Relaxed structures: P21/m HfS3(001) on Pnma SnS(100)

6 cells of HfS3(001) on 6 of SnS(100), with [1-20] along [001]; the film is strained by +0.5% and −4.7% in the plane and +1.4% along its normal. The learned potential PET-MAD placed the film on the substrate, for up to three pairs of terminations. DFT then relaxed up to 6 Å on each side of the interface, with the rest of the substrate held and the rest of the film rigid, and the same atoms of each slab alone.

The interface (36 Hf, 156 S and 48 Sn atoms), relaxed in r2SCAN+rVV10:
240
Lattice="0 8.8518 0 -11.8867 0 0 0 0 60.48" pbc="T T F"
Sn -8.92 3.968 6.753
Sn -4.958 3.968 6.753
Sn -0.996 3.968 6.753
Sn -8.92 8.394 6.753
Sn -4.958 8.394 6.753
Sn -0.996 8.394 6.753
S -10.901 2.235 7.116
S -6.939 2.235 7.116
S -2.977 2.235 7.116
S -10.901 6.661 7.116
S -6.939 6.661 7.116
S -2.977 6.661 7.116
S -8.922 0.009 9.317
S -4.96 0.009 9.317
S -0.997 0.009 9.317
S -8.922 4.435 9.317
S -4.96 4.435 9.317
S -0.997 4.435 9.317
Sn -10.906 1.739 9.665
Sn -6.944 1.739 9.665
Sn -2.982 1.739 9.665
Sn -10.906 6.165 9.665
Sn -6.944 6.165 9.665
Sn -2.982 6.165 9.665
Sn -8.915 2.769 12.363
Sn -4.953 2.769 12.363
Sn -0.991 2.769 12.363
Sn -8.915 7.195 12.363
Sn -4.953 7.195 12.363
Sn -0.991 7.195 12.363
S -10.896 0.069 12.71
S -6.934 0.069 12.71
S -2.972 0.069 12.71
S -10.896 4.495 12.71
S -6.934 4.495 12.71
S -2.972 4.495 12.71
S -8.915 2.282 14.954
S -4.953 2.282 14.954
S -0.991 2.282 14.954
S -8.915 6.708 14.954
S -4.953 6.708 14.954
S -0.991 6.708 14.954
Sn -10.896 0.557 15.3
Sn -6.934 0.557 15.3
Sn -2.972 0.557 15.3
Sn -10.896 4.982 15.3
Sn -6.934 4.982 15.3
Sn -2.972 4.982 15.3
Sn -8.915 3.869 17.945
Sn -4.953 3.869 17.945
Sn -0.991 3.869 17.945
Sn -8.915 8.295 17.945
Sn -4.953 8.295 17.945
Sn -0.991 8.295 17.945
S -10.896 2.144 18.291
S -6.934 2.144 18.291
S -2.972 2.144 18.291
S -10.896 6.569 18.291
S -6.934 6.569 18.291
S -2.972 6.569 18.291
S -8.915 4.356 20.536
S -4.953 4.356 20.536
S -0.991 4.356 20.536
S -8.915 8.782 20.536
S -4.953 8.782 20.536
S -0.991 8.782 20.536
Sn -10.896 1.656 20.882
Sn -6.934 1.656 20.882
Sn -2.972 1.656 20.882
Sn -10.896 6.082 20.882
Sn -6.934 6.082 20.882
Sn -2.972 6.082 20.882
Sn -8.925 2.73 23.546
Sn -4.943 2.743 23.517
Sn -8.926 7.149 23.547
Sn -4.94 7.177 23.511
Sn -0.98 2.728 23.582
Sn -0.986 7.158 23.576
S -6.94 0.04 23.828
S -6.935 4.47 23.83
S -10.894 0.042 23.906
S -2.958 0.051 23.902
S -10.896 4.466 23.921
S -2.96 4.471 23.883
S -8.899 2.24 26.11
S -4.963 2.272 26.075
S -8.905 6.667 26.117
S -4.96 6.697 26.068
S -0.986 6.686 26.144
S -0.981 2.261 26.158
Sn -6.92 0.484 26.386
Sn -6.916 4.918 26.387
Sn -2.985 4.96 26.431
Sn -10.877 0.5 26.465
Sn -2.983 0.539 26.463
Sn -10.891 4.927 26.49
S -0.87 0.653 29.715
S -11.018 1.795 29.748
S -5.115 1.754 29.71
S -8.778 3.623 29.696
S -1.154 4.713 29.707
S -10.809 6.543 29.737
S -4.833 6.557 29.713
S -9.065 7.675 29.711
S -6.865 0.629 29.811
S -2.889 3.568 29.773
S -7.036 4.756 29.811
S -3.081 7.678 29.767
Hf -6.951 2.691 31.321
Hf -1.007 2.687 31.306
Hf -8.936 5.642 31.305
Hf -2.99 5.631 31.308
Hf -10.911 8.589 31.3
Hf -4.965 8.583 31.313
S -8.934 1.214 32.258
S -2.987 1.21 32.255
S -10.913 4.162 32.251
S -4.968 4.159 32.261
S -6.951 7.113 32.258
S -1.006 7.11 32.255
S -5.956 1.211 33.187
S -0.017 1.209 33.178
S -7.948 4.165 33.187
S -1.994 4.161 33.183
S -9.924 7.117 33.179
S -3.978 7.108 33.184
Hf -9.922 2.685 34.132
Hf -3.978 2.685 34.132
Hf -5.96 5.636 34.132
Hf -0.016 5.636 34.132
Hf -7.941 8.586 34.132
Hf -1.997 8.586 34.132
S -9.793 0.638 35.7
S -3.85 0.638 35.7
S -8.071 1.79 35.696
S -2.127 1.79 35.696
S -11.775 3.588 35.7
S -5.831 3.588 35.7
S -10.052 4.74 35.696
S -4.109 4.74 35.696
S -7.812 6.539 35.7
S -1.869 6.539 35.7
S -6.09 7.691 35.696
S -0.146 7.691 35.696
S -6.025 1.099 38.784
S -0.082 1.099 38.784
S -9.722 2.89 38.803
S -3.778 2.89 38.803
S -8.006 4.049 38.784
S -2.063 4.049 38.784
S -11.703 5.84 38.803
S -5.76 5.84 38.803
S -9.987 7 38.784
S -4.044 7 38.784
S -7.741 8.791 38.803
S -1.797 8.791 38.803
Hf -7.866 1.999 40.359
Hf -1.923 1.999 40.359
Hf -9.847 4.95 40.359
Hf -3.904 4.95 40.359
Hf -11.828 7.9 40.359
Hf -5.885 7.9 40.359
S -9.847 0.527 41.302
S -3.904 0.527 41.302
S -11.828 3.477 41.302
S -5.885 3.477 41.302
S -7.866 6.428 41.302
S -1.922 6.428 41.302
S -6.873 0.526 42.229
S -0.93 0.526 42.229
S -8.854 3.477 42.229
S -2.911 3.477 42.229
S -10.835 6.427 42.229
S -4.892 6.427 42.229
Hf -10.838 2.003 43.173
Hf -4.895 2.003 43.173
Hf -6.876 4.953 43.173
Hf -0.933 4.953 43.173
Hf -8.857 7.904 43.173
Hf -2.914 7.904 43.173
S -8.987 1.107 44.737
S -3.044 1.107 44.737
S -6.748 2.906 44.741
S -0.804 2.906 44.741
S -10.968 4.058 44.737
S -5.025 4.058 44.737
S -8.729 5.857 44.741
S -2.785 5.857 44.741
S -7.006 7.008 44.737
S -1.063 7.008 44.737
S -10.71 8.807 44.741
S -4.767 8.807 44.741
S -6.941 0.416 47.826
S -0.998 0.416 47.826
S -10.638 2.207 47.844
S -4.695 2.207 47.844
S -8.923 3.367 47.826
S -2.979 3.367 47.826
S -6.676 5.158 47.844
S -0.733 5.158 47.844
S -10.904 6.317 47.826
S -4.96 6.317 47.826
S -8.657 8.108 47.844
S -2.714 8.108 47.844
Hf -8.782 1.317 49.4
Hf -2.839 1.317 49.4
Hf -10.764 4.267 49.4
Hf -4.82 4.267 49.4
Hf -6.801 7.218 49.4
Hf -0.858 7.218 49.4
S -6.8 2.791 50.337
S -0.857 2.791 50.337
S -8.781 5.741 50.337
S -2.838 5.741 50.337
S -10.762 8.692 50.337
S -4.819 8.692 50.337
S -9.771 2.793 51.26
S -3.828 2.793 51.26
S -11.752 5.744 51.26
S -5.809 5.744 51.26
S -7.79 8.694 51.26
S -1.846 8.694 51.26
Hf -11.754 1.317 52.201
Hf -5.811 1.317 52.201
Hf -7.792 4.267 52.201
Hf -1.849 4.267 52.201
Hf -9.773 7.218 52.201
Hf -3.83 7.218 52.201
S -9.901 0.419 53.761
S -3.958 0.419 53.761
S -7.663 2.214 53.769
S -1.72 2.214 53.769
S -11.882 3.37 53.761
S -5.939 3.37 53.761
S -9.644 5.165 53.769
S -3.701 5.165 53.769
S -7.92 6.321 53.761
S -1.977 6.321 53.761
S -11.625 8.115 53.769
S -5.682 8.115 53.769

The strained slab of P21/m HfS3(001) alone (36 Hf and 108 S atoms), relaxed in r2SCAN+rVV10:
144
Lattice="0 8.8518 0 -11.8867 0 0 0 0 38.4" pbc="T T F"
S -6.829 0.642 7.177
S -0.885 0.642 7.176
S -11.031 1.78 7.179
S -5.089 1.78 7.178
S -8.809 3.593 7.176
S -2.866 3.592 7.177
S -7.069 4.731 7.179
S -1.127 4.73 7.178
S -10.791 6.543 7.177
S -4.847 6.543 7.176
S -9.051 7.681 7.179
S -3.107 7.681 7.179
Hf -6.95 2.685 8.743
Hf -1.007 2.686 8.743
Hf -8.931 5.636 8.743
Hf -2.988 5.636 8.743
Hf -10.912 8.587 8.743
Hf -4.969 8.587 8.743
S -8.931 1.21 9.692
S -2.988 1.21 9.692
S -10.913 4.161 9.692
S -4.969 4.161 9.692
S -6.95 7.111 9.692
S -1.007 7.111 9.692
S -5.959 1.21 10.619
S -0.016 1.21 10.619
S -7.94 4.161 10.619
S -1.997 4.161 10.618
S -9.921 7.111 10.619
S -3.978 7.111 10.618
Hf -9.921 2.685 11.567
Hf -3.978 2.685 11.567
Hf -5.959 5.635 11.567
Hf -0.016 5.635 11.567
Hf -7.94 8.586 11.567
Hf -1.997 8.586 11.567
S -9.793 0.637 13.135
S -3.85 0.637 13.135
S -8.07 1.789 13.131
S -2.127 1.789 13.131
S -11.774 3.588 13.135
S -5.831 3.588 13.135
S -10.051 4.74 13.131
S -4.108 4.74 13.131
S -7.812 6.539 13.135
S -1.869 6.539 13.135
S -6.089 7.69 13.131
S -0.146 7.69 13.131
S -6.025 1.098 16.219
S -0.081 1.098 16.219
S -9.721 2.889 16.238
S -3.778 2.889 16.238
S -8.006 4.049 16.219
S -2.062 4.049 16.219
S -11.703 5.84 16.238
S -5.759 5.84 16.238
S -9.987 6.999 16.219
S -4.043 6.999 16.219
S -7.74 8.79 16.238
S -1.797 8.79 16.238
Hf -7.865 1.999 17.794
Hf -1.922 1.999 17.794
Hf -9.847 4.949 17.794
Hf -3.903 4.949 17.794
Hf -11.828 7.9 17.794
Hf -5.884 7.9 17.794
S -9.846 0.526 18.737
S -3.903 0.526 18.737
S -11.828 3.477 18.737
S -5.884 3.477 18.737
S -7.865 6.428 18.737
S -1.922 6.428 18.737
S -6.873 0.525 19.664
S -0.929 0.525 19.664
S -8.854 3.476 19.664
S -2.911 3.476 19.664
S -10.835 6.427 19.664
S -4.892 6.427 19.664
Hf -10.838 2.002 20.608
Hf -4.894 2.002 20.608
Hf -6.875 4.953 20.608
Hf -0.932 4.953 20.608
Hf -8.857 7.903 20.608
Hf -2.913 7.903 20.608
S -8.987 1.107 22.172
S -3.043 1.107 22.172
S -6.747 2.906 22.176
S -0.804 2.906 22.176
S -10.968 4.057 22.172
S -5.024 4.057 22.172
S -8.728 5.856 22.176
S -2.785 5.856 22.176
S -7.005 7.008 22.172
S -1.062 7.008 22.172
S -10.709 8.807 22.176
S -4.766 8.807 22.176
S -6.941 0.416 25.26
S -0.998 0.416 25.26
S -10.638 2.207 25.279
S -4.694 2.207 25.279
S -8.922 3.366 25.26
S -2.979 3.366 25.26
S -6.676 5.157 25.279
S -0.732 5.157 25.279
S -10.903 6.317 25.26
S -4.96 6.317 25.26
S -8.657 8.108 25.279
S -2.713 8.108 25.279
Hf -8.782 1.316 26.835
Hf -2.839 1.316 26.835
Hf -10.763 4.267 26.835
Hf -4.82 4.267 26.835
Hf -6.801 7.217 26.835
Hf -0.858 7.217 26.835
S -6.799 2.79 27.772
S -0.856 2.79 27.772
S -8.78 5.741 27.772
S -2.837 5.741 27.772
S -10.762 8.692 27.772
S -4.818 8.692 27.772
S -9.77 2.793 28.695
S -3.827 2.793 28.695
S -11.752 5.743 28.695
S -5.808 5.743 28.695
S -7.789 8.694 28.695
S -1.846 8.694 28.695
Hf -11.754 1.316 29.636
Hf -5.81 1.316 29.636
Hf -7.792 4.267 29.636
Hf -1.848 4.267 29.636
Hf -9.773 7.217 29.636
Hf -3.829 7.217 29.636
S -9.901 0.419 31.196
S -3.957 0.419 31.196
S -7.662 2.214 31.204
S -1.719 2.214 31.204
S -11.882 3.37 31.196
S -5.938 3.37 31.196
S -9.643 5.164 31.204
S -3.7 5.164 31.204
S -7.919 6.32 31.196
S -1.976 6.32 31.196
S -11.625 8.115 31.204
S -5.681 8.115 31.204
